Relaxed crystal structures

C3H3PN2 (Cm), relaxed in r2SCAN+D4:
{"group": "Cm", "cell": {"a": 7.694, "b": 9.424, "c": 4.365, "beta": 129.87}, "sites": [["P", "2a", 0, 0, 0], ["C", "4b", 0.8512, 0.1386, 0.0265], ["N", "4b", 0.7463, 0.2317, 0.0061], ["C", "2a", 0.2689, 0, 0.5107], ["H", "2a", 0.2466, 0, 0.732], ["H", "4b", 0.3594, 0.0946, 0.54]]}

PNH5Cl (Pmn21), relaxed in r2SCAN+D4:
{"group": "Pmn2_1", "cell": {"a": 6.381, "b": 5.624, "c": 5.574}, "sites": [["Cl", "2a", 0, 0.8598, 0], ["N", "2a", 0, 0.1618, 0.5343], ["P", "2a", 0, 0.4628, 0.6682], ["H", "4b", 0.1628, 0.4011, 0.8281], ["H", "2a", 0, 0.036, 0.671], ["H", "4b", 0.1321, 0.1357, 0.4334]]}

H4POBr (Cm), relaxed in r2SCAN+D4:
{"group": "Cm", "cell": {"a": 10.677, "b": 5.523, "c": 4.307, "beta": 123.3}, "sites": [["O", "2a", 0, 0, 0], ["P", "2a", 0.2534, 0, 0.2953], ["Br", "2a", 0.506, 0, 0.4369], ["H", "4b", 0.2155, 0.1865, 1.0341], ["H", "4b", 0.9827, 0.1409, 0.1084]]}

H4POBr (P1), relaxed in r2SCAN+D4:
{"group": "P1", "cell": {"a": 6.178, "b": 6.193, "c": 4.213, "alpha": 122.82, "beta": 122.34, "gamma": 52.41}, "sites": [["O", "1a", 0, 0, 0], ["P", "1a", 0.2705, 0.204, 0.2475], ["Br", "1a", 0.4852, 0.4954, 0.4209], ["H", "1a", 0.0282, 0.4613, 0.3503], ["H", "1a", 0.163, 0.1949, 0.852], ["H", "1a", 0.8332, 0.1334, 0.0972], ["H", "1a", 0.1186, 0.8455, 0.1155]]}

H4POBr (P1), relaxed in HSE06+D3:
{"group": "P1", "cell": {"a": 6.122, "b": 6.15, "c": 4.307, "alpha": 123.96, "beta": 123.23, "gamma": 52.66}, "sites": [["O", "1a", 0, 0, 0], ["P", "1a", 0.2704, 0.2042, 0.2362], ["Br", "1a", 0.4861, 0.4995, 0.4073], ["H", "1a", 0.0348, 0.4634, 0.3565], ["H", "1a", 0.1495, 0.2005, 0.8471], ["H", "1a", 0.8306, 0.1328, 0.0899], ["H", "1a", 0.118, 0.8454, 0.1111]]}

H4POCl (P1), relaxed in r2SCAN+D4:
{"group": "P1", "cell": {"a": 5.981, "b": 6.222, "c": 4.267, "alpha": 122.32, "beta": 120.68, "gamma": 45.79}, "sites": [["O", "1a", 0, 0, 0], ["P", "1a", 0.2329, 0.151, 0.154], ["Cl", "1a", 0.4311, 0.4725, 0.3239], ["H", "1a", 0.0216, 0.4345, 0.3878], ["H", "1a", 0.0492, 0.2611, 0.8319], ["H", "1a", 0.7954, 0.1594, 0.092], ["H", "1a", 0.136, 0.8151, 0.0948]]}

CH3PBr2 (Cm), relaxed in r2SCAN+D4:
{"group": "Cm", "cell": {"a": 7.555, "b": 9.72, "c": 4.733, "beta": 125.77}, "sites": [["P", "2a", 0, 0, 0], ["Br", "4b", 0.8197, 0.1792, 0.0208], ["C", "2a", 0.2399, 0, 0.4498], ["H", "2a", 0.1986, 0, 0.6349], ["H", "4b", 0.3358, 0.0914, 0.4888]]}

NH4H2PO2 (Cmme), relaxed in r2SCAN+D4:
{"group": "Cmme", "cell": {"a": 7.354, "b": 11.47, "c": 3.874}, "sites": [["N", "4a", 0.25, 0, 0], ["P", "4g", 0, 0.25, 0.5665], ["O", "8m", 0, 0.1363, 0.3701], ["H", "8n", 0.1503, 0.25, 0.7924], ["H", "16o", 0.168, 0.0521, 0.1533]]}
